Relaxed structures from a DFT study of interstitial H near the interface of nitrided SiO2 on the polar faces of 4H-SiC

They can include metastable forms and reference structures, such as a clean host or a free molecule. Learned potentials proposed many of the starting structures, and made any amorphous part.

A periodic cell (C83H4N13O62Si122, charge -1), relaxed in r2SCAN:
284
Lattice="11.0972 0 0 -0.4268 11.089 0 -0.4669 -0.38 26.8402" pbc="T T T"
C 7.988 0.708 0.542
C 2.028 2.064 0.713
C 3.286 7.293 0.696
C 0.207 7.953 0.687
C 10.131 2.945 0.796
C 6.341 6.518 0.755
N 5.006 1.382 0.922
C 1.216 5.062 0.862
N 8.376 8.789 0.885
N 5.407 9.569 0.863
N 2.45 10.253 0.939
N 10.545 10.975 0.895
N 7.096 3.612 0.97
N 4.195 4.288 0.971
N 9.251 5.828 1.003
Si 9.731 1.14 1.31
Si 5.029 7.856 1.282
Si 1.994 8.555 1.335
Si 10.047 9.293 1.3
Si 7.105 10.011 1.255
Si 1.578 0.329 1.363
Si 6.682 1.907 1.354
Si 3.759 2.592 1.366
Si 0.765 3.337 1.429
Si 8.778 4.14 1.435
Si 5.843 4.78 1.44
Si 2.945 5.518 1.429
Si 8.05 7.079 1.406
Si 4.14 10.762 1.363
Si -0.158 6.253 1.467
C 1.58 0.383 3.248
C 9.686 1.138 3.211
C 6.712 1.86 3.241
C 4.996 7.774 3.194
C 1.994 8.5 3.228
C 10.127 9.243 3.21
C 7.131 10.032 3.18
C 4.144 10.737 3.246
C 3.714 2.594 3.259
C 0.748 3.337 3.292
C 8.833 4.091 3.298
C 5.857 4.83 3.303
C 2.884 5.565 3.293
C -0.117 6.289 3.315
C 7.982 7.059 3.277
Si 8.839 10.493 3.847
Si 6.279 0.143 3.878
Si 3.289 0.873 3.895
Si 0.302 1.608 3.89
Si 8.409 2.356 3.893
Si 5.427 3.091 3.905
Si 2.455 3.83 3.919
Si 10.549 4.563 3.928
Si 7.559 5.33 3.926
Si 4.584 6.064 3.909
Si 1.593 6.787 3.91
Si 9.693 7.54 3.908
Si 6.702 8.3 3.86
Si 3.714 9.008 3.862
Si 0.725 9.743 3.876
C 8.839 10.488 5.748
C 6.281 0.14 5.773
C 3.294 0.875 5.785
C 0.304 1.61 5.779
C 8.415 2.354 5.781
C 5.432 3.093 5.791
C 2.449 3.834 5.8
C 10.552 4.57 5.803
C 7.561 5.324 5.803
C 4.581 6.063 5.793
C 1.591 6.79 5.794
C 9.693 7.538 5.789
C 6.698 8.284 5.764
C 3.718 9.005 5.761
C 0.733 9.742 5.769
Si 1.587 0.376 6.407
Si 9.693 1.117 6.402
Si 6.711 1.86 6.418
Si 3.727 2.599 6.424
Si 0.738 3.337 6.422
Si 8.838 4.083 6.417
Si 5.854 4.824 6.426
Si 2.876 5.562 6.425
Si -0.123 6.303 6.418
Si 7.982 7.051 6.417
Si 4.998 7.784 6.417
Si 2.017 8.514 6.412
Si 10.119 9.264 6.403
Si 7.133 10.002 6.404
Si 4.148 10.729 6.408
C 1.593 0.375 8.286
C 9.696 1.117 8.278
C 6.712 1.861 8.3
C 3.73 2.6 8.303
C 0.738 3.34 8.297
C 8.834 4.086 8.285
C 5.849 4.82 8.307
C 2.875 5.557 8.301
C -0.126 6.31 8.29
C 7.982 7.048 8.301
C 4.996 7.775 8.304
C 2.021 8.512 8.295
C 10.12 9.271 8.282
C 7.134 9.997 8.293
C 4.151 10.725 8.296
Si -0.113 -0.099 8.931
Si 7.995 0.632 8.939
Si 5.005 1.362 8.939
Si 2.024 2.095 8.928
Si 10.107 2.848 8.905
Si 7.134 3.592 8.944
Si 1.163 5.084 8.922
Si 9.265 5.806 8.934
Si 6.276 6.544 8.945
Si 0.303 8.043 8.919
Si 8.418 8.774 8.933
Si 5.428 9.492 8.942
Si 2.444 10.232 8.942
Si 4.147 4.325 8.96
Si 3.29 7.273 8.958
C -0.102 -0.087 10.822
C 8.002 0.633 10.832
C 5.006 1.351 10.824
C 2.023 2.093 10.801
C 10.099 2.85 10.759
C 7.139 3.596 10.822
C 1.15 5.106 10.793
C 9.265 5.811 10.818
C 6.277 6.538 10.835
C 0.296 8.067 10.79
C 8.422 8.78 10.822
C 5.427 9.471 10.836
C 2.449 10.216 10.837
C 4.147 4.32 10.863
C 3.281 7.252 10.863
Si 0.703 3.365 11.33
Si 6.714 1.872 11.448
Si -0.131 6.356 11.418
Si 7.991 7.048 11.439
Si 1.612 0.368 11.479
Si 9.726 1.151 11.456
Si 3.721 2.582 11.463
Si 8.87 4.075 11.492
Si 5.869 4.812 11.488
Si 2.837 5.519 11.523
Si 4.989 7.737 11.492
Si 1.991 8.486 11.478
Si 10.126 9.298 11.458
Si 7.129 9.997 11.454
Si 4.156 10.71 11.457
C 0.74 3.294 13.083
C 9.76 1.164 13.349
C 6.711 1.854 13.314
C 8.837 4.043 13.343
C -0.175 6.506 13.266
C 7.984 7.064 13.302
C 7.118 9.997 13.338
C 4.16 10.665 13.344
C 1.654 0.307 13.407
C 3.759 2.545 13.35
C 5.891 4.824 13.4
C 4.965 7.697 13.408
C 1.97 8.424 13.362
C 10.106 9.366 13.369
C 2.811 5.439 13.473
H 10.402 5.562 13.473
Si 6.267 0.141 13.94
Si 0.471 1.674 13.914
Si 8.444 2.383 13.918
Si 2.308 3.595 13.945
Si 7.672 5.315 13.929
Si 9.644 7.674 13.92
Si 3.676 8.94 13.918
Si 8.806 10.574 13.937
Si 3.362 0.831 13.986
Si 5.461 3.102 13.982
Si 6.687 8.254 13.967
Si 0.74 9.696 14.033
Si 4.538 5.941 14.06
Si 1.498 6.647 14.096
Si -0.049 4.063 14.674
C 1.114 2.692 15.369
H 6.695 8.262 15.448
O 3.488 8.888 15.545
O 3.662 0.91 15.616
O 8.402 2.194 15.568
O 7.924 5.482 15.554
O 8.556 10.734 15.579
N 6.313 0.397 15.691
O 4.556 5.68 15.71
N 9.535 7.784 15.656
N 5.373 3.088 15.753
N 0.755 9.439 15.797
N 1.565 6.784 15.882
Si 7.933 0.758 16.182
Si 5.06 1.442 16.282
Si 2.124 8.415 16.288
H 1.294 2.46 16.415
Si 8.927 6.378 16.45
Si 5.014 4.486 16.727
Si -0.606 8.809 16.681
O 10.218 5.519 16.991
Si 0.551 6.285 17.223
O 6.112 5.163 17.731
O 8.076 6.948 17.685
O 0.054 7.761 17.748
O 7.919 0.87 17.768
O 3.914 3.924 17.828
O 2.616 8.408 17.819
O 9.78 9.75 17.799
O 4.888 1.498 17.904
Si 6.814 6.393 18.506
O 1.172 5.698 18.633
Si 3.983 2.579 18.734
O 5.821 7.656 18.736
O 0.208 0.725 18.877
O 2.488 2.004 18.948
Si 9.983 10.493 19.211
Si 7.599 0.377 19.258
Si 2.43 8.88 19.335
O 5.99 10.349 19.309
O 1.987 10.435 19.282
Si 1.683 0.765 19.551
Si 5.47 8.864 19.753
O 8.53 10.798 19.784
O 7.448 5.862 19.893
Si 0.681 6.407 20.036
O 3.885 8.871 20.036
O 7.401 1.726 20.129
O 10.14 6.249 20.132
O 1.415 7.872 20.114
O 4.6 2.779 20.211
O -0.398 9.832 20.555
Si 8.795 5.541 20.723
O 8.903 3.908 20.828
O 6.181 8.479 21.149
O 1.444 0.859 21.169
Si 7.903 2.721 21.314
O 1.192 5.671 21.396
Si 5.113 2.614 21.727
Si 0.202 10.686 21.819
O 6.529 3.394 21.876
O 5.436 1.078 22.16
O 8.552 6.126 22.205
O 7.584 10.439 22.162
O 8.635 1.858 22.483
Si 6.593 9.22 22.505
O 3.977 3.125 22.746
O 10.518 0.079 22.759
O 1.239 9.91 22.8
Si 8.96 0.352 22.989
Si 1.289 5.793 22.996
O 5.313 9.821 23.282
O 2.347 6.928 23.446
O 7.334 8.165 23.434
Si 5.273 0.25 23.542
O 1.824 4.381 23.547
Si 7.72 6.61 23.477
O 6.385 5.71 23.66
O -0.103 6.139 23.73
O 3.708 0.233 23.862
Si 3.178 3.667 24.031
Si 2.024 10.364 24.15
O 8.616 0.033 24.559
O 4.587 7.325 24.7
O 6.13 0.889 24.783
O 4.191 4.687 24.774
Si 5.291 5.867 24.828
O 8.627 6.536 24.795
Si 2.989 7.532 24.791
O 2.568 9.068 24.924
O 1.498 0.138 25.121
O 2.645 2.538 25.061
Si 10.118 6.059 25.09
O -0.056 2.168 25.205
O 8.266 2.381 25.347
Si 7.596 0.879 25.511
O 9.98 4.476 25.456
Si 1.421 1.659 25.679
Si 9.733 2.919 25.821
O 2.521 6.71 26.118
O -0.298 7.154 26.114
O 6.128 5.862 26.204
H 0.794 4.688 26.612

A periodic cell (C83H4N13O62Si122, charge +1), relaxed in r2SCAN:
284
Lattice="11.0972 0 0 -0.4268 11.089 0 -0.4669 -0.38 26.8402" pbc="T T T"
C 7.989 0.705 0.543
C 2.028 2.063 0.716
C 3.289 7.292 0.701
C 0.21 7.955 0.695
C 10.132 2.944 0.797
C 6.345 6.519 0.759
N 5.009 1.382 0.923
C 1.218 5.064 0.864
N 8.379 8.791 0.888
N 5.409 9.57 0.866
N 2.453 10.254 0.943
N 10.547 10.976 0.899
N 7.098 3.613 0.972
N 4.197 4.289 0.974
N 9.255 5.83 1.009
Si 7.108 10.012 1.249
Si 9.732 1.14 1.304
Si 6.685 1.907 1.346
Si 5.032 7.857 1.278
Si 1.997 8.556 1.333
Si 10.049 9.294 1.296
Si 1.58 0.329 1.358
Si 3.761 2.593 1.357
Si 0.766 3.337 1.422
Si 8.78 4.141 1.428
Si 5.846 4.781 1.435
Si 2.948 5.519 1.426
Si 8.054 7.081 1.402
Si 4.143 10.762 1.357
Si -0.153 6.255 1.468
C 1.582 0.383 3.25
C 9.687 1.138 3.212
C 6.715 1.861 3.24
C 4.999 7.777 3.198
C 1.997 8.502 3.231
C 10.13 9.244 3.212
C 7.134 10.033 3.183
C 4.147 10.738 3.248
C 3.717 2.596 3.257
C 0.75 3.339 3.291
C 8.836 4.093 3.298
C 5.861 4.832 3.303
C 2.887 5.567 3.296
C -0.114 6.292 3.32
C 7.985 7.061 3.28
Si 8.842 10.492 3.84
Si 6.283 0.145 3.87
Si 3.292 0.874 3.884
Si 0.303 1.61 3.877
Si 8.412 2.358 3.883
Si 5.431 3.093 3.893
Si 2.458 3.833 3.908
Si 10.552 4.565 3.918
Si 7.562 5.333 3.917
Si 4.588 6.067 3.9
Si 1.596 6.791 3.904
Si 9.695 7.543 3.901
Si 6.705 8.302 3.854
Si 3.716 9.01 3.857
Si 0.726 9.743 3.868
C 6.286 0.142 5.774
C 3.297 0.878 5.782
C 0.304 1.613 5.773
C 8.419 2.356 5.782
C 5.439 3.097 5.786
C 2.453 3.838 5.796
C 10.554 4.574 5.801
C 7.563 5.329 5.802
C 4.586 6.067 5.792
C 1.594 6.795 5.798
C 9.695 7.541 5.792
C 6.702 8.286 5.769
C 3.718 9.008 5.769
C 0.733 9.741 5.77
C 8.843 10.484 5.752
Si 1.586 0.378 6.382
Si 9.696 1.114 6.384
Si 6.714 1.864 6.405
Si 3.734 2.605 6.401
Si 0.741 3.34 6.399
Si 8.839 4.089 6.399
Si 5.858 4.827 6.412
Si 2.882 5.567 6.405
Si -0.121 6.308 6.402
Si 7.986 7.054 6.41
Si 5.002 7.788 6.407
Si 2.015 8.518 6.409
Si 10.124 9.263 6.401
Si 7.136 10.003 6.396
Si 4.152 10.735 6.394
C 1.588 0.377 8.265
C 9.697 1.108 8.271
C 6.716 1.867 8.302
C 3.741 2.61 8.288
C 0.742 3.343 8.289
C 8.835 4.094 8.28
C 5.854 4.826 8.309
C 2.884 5.567 8.293
C -0.124 6.312 8.287
C 7.991 7.049 8.311
C 5.002 7.782 8.306
C 2.015 8.521 8.318
C 10.126 9.265 8.303
C 7.136 9.998 8.298
C 4.155 10.736 8.294
Si -0.108 -0.101 8.923
Si 7.994 0.632 8.925
Si 5.009 1.372 8.925
Si 2.041 2.087 8.875
Si 10.099 2.841 8.859
Si 7.138 3.597 8.926
Si 4.151 4.333 8.94
Si 1.171 5.099 8.882
Si 9.277 5.81 8.927
Si 6.282 6.55 8.935
Si 3.298 7.283 8.94
Si 0.297 8.026 8.936
Si 8.42 8.776 8.933
Si 5.429 9.501 8.933
Si 2.444 10.26 8.915
C 2.052 2.079 10.744
C 10.09 2.836 10.715
C -0.099 -0.096 10.84
C 7.995 0.634 10.83
C 5.007 1.374 10.829
C 7.143 3.602 10.828
C 1.172 5.105 10.757
C 9.288 5.805 10.844
C 6.287 6.546 10.838
C 8.425 8.78 10.835
C 5.422 9.488 10.841
C 2.445 10.277 10.816
C 4.149 4.338 10.864
C 3.285 7.281 10.861
C 0.293 8.024 10.861
Si 0.734 3.331 11.143
Si 9.714 1.141 11.43
Si 6.711 1.877 11.437
Si 3.716 2.6 11.449
Si 8.867 4.064 11.427
Si 8.001 7.05 11.438
Si 2.008 8.562 11.388
Si 1.597 0.408 11.484
Si 5.872 4.827 11.476
Si 2.842 5.55 11.481
Si -0.1 6.277 11.48
Si 5 7.753 11.48
Si 10.126 9.282 11.476
Si 7.128 10 11.451
Si 4.157 10.737 11.451
C 0.732 3.309 12.874
C 2.024 8.728 13.24
C 9.727 1.159 13.338
C 6.69 1.881 13.31
C 8.012 7.05 13.309
C 7.116 10.003 13.343
C 3.708 2.587 13.367
C 8.885 4.033 13.357
C 5.907 4.827 13.397
C 4.977 7.709 13.403
C 10.123 9.299 13.399
C 4.159 10.717 13.359
C 1.595 0.436 13.509
C 2.845 5.457 13.453
C -0.137 6.211 13.476
H 1.708 7.697 13.452
Si 0.349 1.82 13.894
Si 8.401 2.34 13.932
Si 2.229 3.651 13.877
Si -0.416 4.317 13.889
Si 7.659 5.326 13.933
Si 3.73 8.992 13.917
Si 6.272 0.163 13.953
Si 3.349 0.874 14.017
Si 5.436 3.123 13.999
Si 9.677 7.576 13.989
Si 6.708 8.258 13.973
Si 8.805 10.541 13.955
Si 4.577 5.959 14.078
Si 0.713 9.782 14.075
Si 1.464 6.204 14.359
C 0.738 3.303 15.201
H 6.71 8.249 15.454
O 3.474 8.777 15.519
O 3.648 0.955 15.641
O 8.398 2.182 15.571
O 7.934 5.439 15.551
O 8.56 10.729 15.589
N 6.309 0.406 15.696
O 4.559 5.683 15.714
N 9.508 7.745 15.697
N 5.377 3.102 15.757
N 0.766 9.314 15.793
N 1.615 6.63 15.993
Si 7.931 0.746 16.21
Si 5.067 1.461 16.308
H 0.729 3.287 16.291
Si 2.139 8.329 16.311
Si 8.942 6.309 16.469
Si -0.61 8.743 16.718
Si 5.011 4.489 16.753
O 10.29 5.406 16.79
Si 0.537 6.185 17.312
O 6.115 5.162 17.74
O 7.919 0.864 17.784
O 3.899 3.919 17.828
O 8.168 6.806 17.763
O 0.021 7.659 17.763
O 2.603 8.334 17.831
O 9.816 9.712 17.813
O 4.914 1.518 17.919
Si 6.836 6.358 18.558
O 1.115 5.598 18.706
O 5.893 7.667 18.71
Si 3.983 2.579 18.759
O 0.227 0.689 18.874
O 2.503 1.963 18.935
Si 9.999 10.468 19.234
Si 7.602 0.364 19.284
O 5.985 10.344 19.308
O 2 10.387 19.267
Si 2.439 8.833 19.356
Si 1.703 0.725 19.555
Si 5.497 8.847 19.756
O 8.534 10.762 19.772
O 7.416 5.832 19.96
O 3.906 8.809 20.014
O 7.415 1.712 20.146
Si 0.655 6.366 20.107
O 1.413 7.821 20.112
O 4.596 2.8 20.224
O 10.115 6.232 20.156
O -0.384 9.805 20.566
Si 8.78 5.517 20.779
O 8.905 3.889 20.852
O 6.207 8.464 21.145
O 1.47 0.821 21.166
Si 7.902 2.705 21.344
O 1.174 5.638 21.447
Si 5.105 2.62 21.749
Si 0.214 10.665 21.837
O 6.528 3.388 21.888
O 5.42 1.079 22.16
O 7.594 10.429 22.161
O 8.563 6.111 22.252
O 8.634 1.844 22.507
Si 6.6 9.212 22.509
O 10.525 0.075 22.754
O 3.964 3.138 22.753
O 1.245 9.886 22.815
Si 8.967 0.335 23.002
Si 1.283 5.781 23.049
O 5.306 9.814 23.258
O 7.333 8.162 23.446
Si 5.269 0.241 23.539
Si 7.716 6.608 23.513
O 2.347 6.922 23.46
O 1.814 4.374 23.606
O 6.384 5.702 23.672
O -0.114 6.146 23.755
O 3.706 0.222 23.867
Si 3.18 3.661 24.058
Si 2.027 10.352 24.167
O 8.624 0.013 24.569
O 4.59 7.32 24.712
O 6.135 0.871 24.777
O 4.197 4.676 24.798
Si 5.291 5.86 24.84
O 8.617 6.545 24.834
Si 2.994 7.528 24.803
O 2.574 9.062 24.946
O 1.493 0.127 25.129
O 2.66 2.517 25.077
Si 10.108 6.059 25.113
O -0.051 2.167 25.206
O 8.269 2.369 25.347
Si 7.599 0.867 25.509
O 9.972 4.474 25.465
Si 1.422 1.651 25.681
Si 9.733 2.914 25.817
O 2.522 6.702 26.127
O -0.293 7.152 26.129
O 6.136 5.86 26.212
H 0.796 4.692 26.614

A periodic cell (C83H4N13O62Si122, charge +1), relaxed in r2SCAN:
284
Lattice="11.0972 0 0 -0.4268 11.089 0 -0.4669 -0.38 26.8402" pbc="T T T"
C 7.98 0.696 0.542
C 2.023 2.053 0.71
C 3.283 7.282 0.691
C 0.206 7.942 0.684
C 10.126 2.932 0.791
C 6.34 6.507 0.751
N 5.001 1.37 0.92
C 1.213 5.051 0.861
N 8.371 8.78 0.883
N 5.402 9.56 0.861
N 2.446 10.242 0.939
N 10.54 10.964 0.893
N 7.091 3.6 0.968
N 4.19 4.277 0.97
N 9.248 5.817 1.005
Si 7.099 10.002 1.243
Si 1.573 0.318 1.349
Si 9.725 1.129 1.297
Si 6.676 1.895 1.344
Si 5.025 7.845 1.267
Si 1.991 8.544 1.325
Si 10.043 9.282 1.286
Si 3.753 2.581 1.353
Si 0.76 3.324 1.417
Si 8.774 4.127 1.421
Si 5.839 4.769 1.427
Si 2.942 5.508 1.418
Si 8.047 7.069 1.395
Si 4.136 10.751 1.351
Si -0.161 6.242 1.458
C 1.575 0.37 3.244
C 9.68 1.126 3.206
C 6.705 1.849 3.238
C 4.991 7.765 3.189
C 1.99 8.489 3.226
C 10.122 9.232 3.206
C 7.124 10.022 3.178
C 4.139 10.726 3.243
C 3.71 2.583 3.254
C 0.742 3.325 3.288
C 8.828 4.079 3.293
C 5.852 4.819 3.297
C 2.88 5.555 3.29
C -0.122 6.279 3.313
C 7.977 7.05 3.274
Si 6.695 8.291 3.845
Si 3.709 8.998 3.85
Si 8.832 10.48 3.832
Si 6.272 0.133 3.868
Si 3.284 0.861 3.882
Si 0.296 1.594 3.872
Si 8.402 2.343 3.877
Si 5.422 3.081 3.891
Si 2.451 3.819 3.901
Si 10.544 4.552 3.91
Si 7.552 5.32 3.909
Si 4.582 6.056 3.892
Si 1.588 6.778 3.895
Si 9.687 7.53 3.892
Si 0.719 9.732 3.861
C 8.829 10.473 5.744
C 6.271 0.13 5.776
C 3.287 0.865 5.783
C 0.295 1.594 5.769
C 8.407 2.338 5.774
C 5.428 3.084 5.786
C 2.445 3.824 5.79
C 10.545 4.559 5.798
C 7.553 5.315 5.795
C 4.581 6.056 5.785
C 1.585 6.782 5.794
C 9.685 7.528 5.788
C 6.689 8.277 5.759
C 3.712 8.996 5.763
C 0.724 9.729 5.765
Si 1.579 0.362 6.388
Si 9.685 1.101 6.381
Si 6.702 1.85 6.407
Si 3.724 2.59 6.404
Si 0.733 3.318 6.385
Si 8.826 4.068 6.384
Si 5.848 4.814 6.411
Si 2.88 5.553 6.392
Si -0.131 6.295 6.389
Si 7.968 7.044 6.392
Si 4.992 7.776 6.404
Si 2.011 8.509 6.396
Si 10.11 9.256 6.385
Si 7.123 9.992 6.393
Si 4.139 10.722 6.402
C 1.582 0.356 8.279
C 9.685 1.097 8.27
C 6.701 1.853 8.304
C 3.728 2.595 8.292
C 0.732 3.314 8.272
C 8.818 4.067 8.262
C 5.846 4.812 8.31
C 2.888 5.554 8.277
C -0.136 6.298 8.302
C 7.965 7.044 8.291
C 4.988 7.77 8.305
C 2.015 8.509 8.3
C 10.107 9.263 8.284
C 7.122 9.986 8.295
C 4.138 10.72 8.306
Si 1.191 5.049 8.828
Si -0.121 -0.107 8.928
Si 7.981 0.62 8.929
Si 4.994 1.358 8.937
Si 2.032 2.067 8.89
Si 10.09 2.826 8.86
Si 7.123 3.579 8.934
Si 4.146 4.315 8.947
Si 9.217 5.783 8.865
Si 6.262 6.539 8.94
Si 3.288 7.271 8.946
Si 0.302 8.061 8.88
Si 8.404 8.768 8.927
Si 5.416 9.488 8.941
Si 2.432 10.232 8.948
C 10.085 2.826 10.718
C 1.188 5.072 10.708
C -0.114 -0.11 10.84
C 7.983 0.625 10.831
C 4.987 1.36 10.836
C 2.033 2.065 10.761
C 7.141 3.591 10.836
C 9.235 5.784 10.788
C 6.275 6.538 10.843
C 0.287 8.046 10.811
C 8.411 8.771 10.829
C 5.41 9.476 10.846
C 4.141 4.324 10.866
Si -0.129 6.29 10.934
C 3.276 7.26 10.862
C 2.421 10.216 10.867
Si 0.717 3.317 11.182
Si 9.702 1.129 11.44
Si 6.695 1.863 11.448
Si 7.982 7.053 11.445
Si 1.587 0.38 11.506
Si 3.7 2.592 11.473
Si 8.87 4.042 11.454
Si 5.866 4.814 11.491
Si 2.85 5.54 11.509
Si 4.985 7.746 11.499
Si 1.996 8.483 11.499
Si 10.101 9.276 11.482
Si 7.112 9.994 11.459
Si 4.139 10.719 11.468
H -0.091 6.077 12.706
C 0.718 3.354 12.914
C 9.725 1.158 13.338
C 6.679 1.873 13.317
C 8.008 7.046 13.311
C 7.107 9.998 13.348
C 3.686 2.601 13.382
C 8.907 4.04 13.379
C 5.909 4.823 13.406
C 4.963 7.714 13.423
C 1.957 8.462 13.387
C 10.112 9.291 13.395
C 4.134 10.703 13.357
C 1.593 0.4 13.491
C 2.815 5.494 13.456
C -0.142 6.214 13.811
Si 0.363 1.811 13.905
Si 8.399 2.342 13.937
Si 2.213 3.715 13.919
Si 3.681 8.979 13.944
Si 6.251 0.151 13.962
Si 3.334 0.877 14.019
Si 5.422 3.118 14.008
Si -0.387 4.311 14.048
Si 7.668 5.322 13.952
Si 9.644 7.601 14.044
Si 6.693 8.255 13.98
Si 8.798 10.545 13.958
Si 4.559 5.954 14.073
Si 0.715 9.733 14.088
Si 1.614 6.732 14.198
C 0.738 3.212 15.245
H 6.706 8.24 15.46
O 3.636 0.961 15.642
O 8.387 2.181 15.575
O 7.984 5.461 15.56
O 3.484 8.968 15.566
O 8.551 10.734 15.59
N 6.297 0.403 15.704
O 4.563 5.676 15.709
N 9.459 7.822 15.737
N 5.375 3.098 15.765
N 0.727 9.434 15.834
N 1.703 6.825 15.954
Si 7.919 0.746 16.216
Si 5.052 1.459 16.316
H 0.739 3.142 16.332
Si 2.146 8.49 16.352
Si 8.998 6.333 16.48
O 10.393 5.478 16.715
Si -0.631 8.807 16.743
Si 5.019 4.493 16.754
Si 0.636 6.287 17.234
O 6.137 5.167 17.725
O 7.911 0.863 17.792
O 3.918 3.934 17.844
O 8.242 6.745 17.81
O 0.038 7.715 17.755
O 4.896 1.516 17.929
O 2.591 8.547 17.873
O 9.755 9.725 17.862
O 1.176 5.68 18.649
Si 6.878 6.333 18.564
O 5.967 7.667 18.711
O 0.327 0.653 18.842
Si 4.008 2.603 18.785
O 2.526 2.019 19.029
Si 7.63 0.397 19.309
Si 10.029 10.501 19.252
Si 2.486 8.894 19.436
O 6.056 10.331 19.357
O 2.125 10.466 19.515
Si 1.736 0.772 19.641
O 9.03 -0.186 19.825
Si 5.559 8.827 19.773
O 7.431 5.788 19.971
O 3.972 8.762 20.038
O 10.146 6.228 20.14
Si 0.688 6.395 20.067
O 1.44 7.856 20.126
O 7.409 1.754 20.154
O 4.667 2.838 20.229
O -0.368 9.82 20.58
Si 8.813 5.523 20.781
O 8.945 3.897 20.898
O 1.37 0.907 21.227
O 6.257 8.423 21.165
Si 7.933 2.712 21.367
O 1.202 5.652 21.411
Si 5.144 2.626 21.758
O 6.567 3.384 21.946
Si 0.205 10.677 21.861
O 5.438 1.074 22.152
O 8.58 6.159 22.238
O 7.589 10.422 22.167
O 8.671 1.824 22.508
Si 6.607 9.199 22.523
O 10.521 0.003 22.821
O 3.987 3.123 22.755
O 1.278 9.901 22.797
Si 8.968 0.313 23.017
Si 1.3 5.78 23.014
O 5.299 9.806 23.247
O 2.356 6.922 23.449
Si 5.276 0.237 23.528
Si 7.727 6.617 23.509
O 7.334 8.171 23.492
O 1.832 4.371 23.567
O 6.394 5.708 23.663
O -0.097 6.13 23.737
O 3.716 0.232 23.869
Si 3.188 3.657 24.044
Si 2.043 10.354 24.16
O 8.609 -0.003 24.581
O 4.594 7.314 24.718
O 6.13 0.868 24.775
O 4.202 4.674 24.79
Si 5.299 5.855 24.83
O 8.631 6.524 24.827
Si 2.997 7.524 24.794
O 2.584 9.06 24.938
O 1.505 0.122 25.127
O 2.652 2.526 25.072
Si 10.124 6.044 25.094
O -0.056 2.149 25.201
O 8.264 2.363 25.345
Si 7.59 0.863 25.509
O 9.985 4.461 25.459
Si 1.422 1.646 25.671
Si 9.732 2.903 25.809
O 2.516 6.697 26.117
O -0.287 7.138 26.119
O 6.141 5.846 26.206
H 0.79 4.676 26.61
